Relaxed structures from a DFT study of the reaction SiH3Cl(g) → SiH3* + Cl* (dissociative adsorption; SiH3 goes to the C atom and Cl to the Si atom) at two bonded surface atoms (bare Si and bare C) on otherwise H-covered 4H-SiC(11-20)

They can include metastable forms and reference structures, such as a clean host or a free molecule. Learned potentials proposed many of the starting structures, and made any amorphous part.

A slab (C40ClH33Si41), relaxed in r2SCAN+rVV10 with the first 32 atoms held:
115
Lattice="10.6518 0 0 0 10.0684 0 0 0 25" pbc="T T F"
H 0.185 2.021 6
H 5.511 2.021 6
H 3.736 4.538 6
H 9.062 4.538 6
H 1.59 7.055 6
H 6.916 7.055 6
H 3.365 9.572 6
H 8.691 9.572 6
H 3.172 2.25 6.335
H 8.498 2.25 6.335
H 1.397 4.767 6.335
H 6.723 4.767 6.335
H 3.929 7.284 6.335
H 9.255 7.284 6.335
H 0.379 9.801 6.335
H 5.704 9.801 6.335
Si 2.663 0 7.217
Si 7.989 0 7.217
C 2.663 1.89 7.217
C 7.989 1.89 7.217
Si 0.888 2.517 7.217
Si 6.213 2.517 7.217
C 0.888 4.407 7.217
C 6.213 4.407 7.217
Si 4.438 5.034 7.217
Si 9.764 5.034 7.217
C 4.438 6.924 7.217
C 9.764 6.924 7.217
Si 0.888 7.551 7.217
Si 6.213 7.551 7.217
C 0.888 9.441 7.217
C 6.213 9.441 7.217
Si 5.318 0.005 8.738
Si 10.641 0.004 8.738
C 5.325 1.895 8.74
C 10.651 1.895 8.743
Si 3.556 2.517 8.739
Si 8.88 2.522 8.74
C 8.882 4.402 8.745
Si 1.78 5.038 8.742
Si 7.111 5.037 8.74
C 1.776 6.929 8.744
C 7.103 6.928 8.741
Si 3.546 7.555 8.737
Si 8.871 7.555 8.739
C 3.546 9.436 8.745
C 8.872 9.436 8.745
C 3.551 4.4 8.75
Si 2.655 0.002 10.276
Si 7.982 0.004 10.278
C 2.662 1.896 10.275
C 7.989 1.896 10.274
Si 0.888 2.52 10.279
Si 6.216 2.525 10.276
C 0.889 4.407 10.277
C 6.228 4.411 10.274
Si 4.457 5.035 10.27
Si 9.762 5.036 10.283
C 4.437 6.927 10.274
C 9.763 6.929 10.275
Si 0.881 7.554 10.277
Si 6.216 7.553 10.278
C 0.881 9.44 10.274
C 6.208 9.438 10.271
Si 5.319 0.01 11.803
Si 10.64 0.003 11.81
C 5.324 1.888 11.804
C 10.648 1.891 11.816
Si 3.562 2.508 11.809
Si 8.877 2.525 11.812
C 3.531 4.397 11.841
C 8.88 4.403 11.82
Si 1.767 5.042 11.817
C 1.776 6.928 11.817
C 7.105 6.928 11.813
Si 3.541 7.564 11.8
Si 8.87 7.556 11.811
C 3.547 9.437 11.813
C 8.872 9.439 11.818
Si 7.105 5.03 11.863
Si 4.62 5.089 13.16
Si 2.651 0.007 13.335
Si 7.974 0.027 13.336
C 2.642 1.877 13.314
C 7.965 1.894 13.316
Si 0.89 2.522 13.336
Si 6.223 2.576 13.323
C 0.855 4.387 13.317
C 6.216 4.397 13.341
C 4.471 6.918 13.306
C 9.778 6.917 13.323
Si 0.874 7.558 13.337
Si 6.235 7.573 13.337
C 0.907 9.418 13.313
C 6.231 9.432 13.304
Si 9.752 5.043 13.352
H 3.162 2.229 14.21
H 8.47 2.273 14.213
H 1.356 4.746 14.226
H 3.947 7.229 14.216
H 9.267 7.295 14.216
H 0.392 9.769 14.218
H 5.717 9.782 14.209
H 5.509 2.041 14.528
H 0.208 2.054 14.581
H 9.089 4.578 14.603
H 1.573 7.091 14.576
H 6.934 7.156 14.58
H 3.339 9.608 14.576
H 8.656 9.625 14.58
Cl 3.754 4.502 15.464
H 6.249 5.934 16.104
H 6.465 3.436 16.155
Si 5.657 4.631 16.425
H 5.184 4.608 17.831

A slab (C40ClH33Si41), relaxed in r2SCAN+rVV10 with the first 32 atoms held:
115
Lattice="10.6518 0 0 0 10.0684 0 0 0 25" pbc="T T F"
H 0.185 2.021 6
H 5.511 2.021 6
H 3.736 4.538 6
H 9.062 4.538 6
H 1.59 7.055 6
H 6.916 7.055 6
H 3.365 9.572 6
H 8.691 9.572 6
H 3.172 2.25 6.335
H 8.498 2.25 6.335
H 1.397 4.767 6.335
H 6.723 4.767 6.335
H 3.929 7.284 6.335
H 9.255 7.284 6.335
H 0.379 9.801 6.335
H 5.704 9.801 6.335
Si 2.663 0 7.217
Si 7.989 0 7.217
C 2.663 1.89 7.217
C 7.989 1.89 7.217
Si 0.888 2.517 7.217
Si 6.213 2.517 7.217
C 0.888 4.407 7.217
C 6.213 4.407 7.217
Si 4.438 5.034 7.217
Si 9.764 5.034 7.217
C 4.438 6.924 7.217
C 9.764 6.924 7.217
Si 0.888 7.551 7.217
Si 6.213 7.551 7.217
C 0.888 9.441 7.217
C 6.213 9.441 7.217
Si 5.318 0.004 8.74
Si 10.641 0.004 8.738
C -0.001 1.895 8.744
C 5.325 1.895 8.742
Si 3.556 2.516 8.739
Si 8.879 2.521 8.74
C 3.55 4.399 8.747
C 8.882 4.402 8.744
Si 1.78 5.038 8.741
Si 7.112 5.037 8.738
C 1.776 6.929 8.744
C 7.102 6.929 8.743
Si 3.546 7.556 8.736
Si 8.871 7.555 8.739
C 3.546 9.436 8.745
C 8.872 9.436 8.745
Si 2.655 0.002 10.276
Si 7.983 0.004 10.28
C 2.662 1.894 10.275
C 7.991 1.895 10.276
Si 0.888 2.519 10.28
Si 6.217 2.524 10.28
C 0.888 4.407 10.276
C 6.231 4.412 10.27
Si 4.46 5.036 10.26
Si 9.762 5.036 10.283
C 4.437 6.927 10.273
C 9.761 6.929 10.277
Si 0.879 7.555 10.276
Si 6.216 7.553 10.283
C 0.881 9.441 10.275
C 6.209 9.438 10.273
Si 5.321 0.006 11.809
Si 10.64 0.003 11.812
C 5.326 1.885 11.812
C 10.649 1.892 11.818
Si 3.565 2.506 11.807
Si 8.877 2.525 11.815
C 3.529 4.394 11.826
C 8.882 4.403 11.821
Si 1.767 5.043 11.812
C 1.774 6.928 11.815
C 7.104 6.93 11.822
Si 3.536 7.565 11.797
Si 8.869 7.557 11.814
C 3.547 9.439 11.815
C 8.872 9.44 11.82
Si 7.108 5.033 11.859
Si 4.637 5.098 13.115
Si 2.654 0.008 13.338
Si 7.974 0.025 13.341
C 2.645 1.883 13.318
C 7.965 1.892 13.32
Si 0.891 2.525 13.337
Si 6.225 2.583 13.332
C 0.861 4.389 13.316
C 6.214 4.397 13.325
C 4.463 6.916 13.298
C 9.779 6.918 13.325
Si 0.876 7.558 13.338
C 0.909 9.42 13.316
C 6.231 9.425 13.313
Si 9.755 5.043 13.355
Si 6.231 7.564 13.357
H 3.169 2.236 14.214
H 8.47 2.27 14.217
H 1.368 4.746 14.223
H 3.941 7.213 14.215
H 9.268 7.293 14.22
H 0.393 9.769 14.221
H 5.72 9.782 14.218
H 0.212 2.06 14.585
H 5.511 2.074 14.553
H 9.099 4.573 14.604
H 1.578 7.089 14.574
H 6.896 7.124 14.612
H 3.343 9.609 14.579
H 8.661 9.624 14.581
H 3.693 4.537 14.737
Si 3.993 4.46 16.224
H 5.283 3.785 16.42
H 2.84 3.757 16.827
Cl 4.06 6.376 16.91
